Relaxed surfaces of FeTe2 (P-3m1)

Miller indices refer to the conventional cell with roughly a = 3.8 Å, c = 5.7 Å. A slab's termination, or an adsorbate's site, needn't be the most stable one. Unless it was free, the lattice is the bulk crystal's, which may come from another functional.

A (0001) slab (4 Fe and 8 Te atoms), relaxed in r2SCAN+rVV10 with the first 4 atoms held:
12
Lattice="3.8439 0 0 0 6.6799 0 0 0 22.8881" pbc="T T F"
Te 0 2.179 10.021
Te 1.922 5.519 10.021
Te 1.922 1.093 12.867
Te 0 4.433 12.867
Te 1.922 1.082 7.101
Te 0 4.422 7.101
Fe 1.922 3.284 8.548
Fe 0 6.624 8.548
Fe 1.922 3.329 14.34
Fe 0 6.668 14.34
Te 0 2.191 15.787
Te 1.922 5.531 15.787
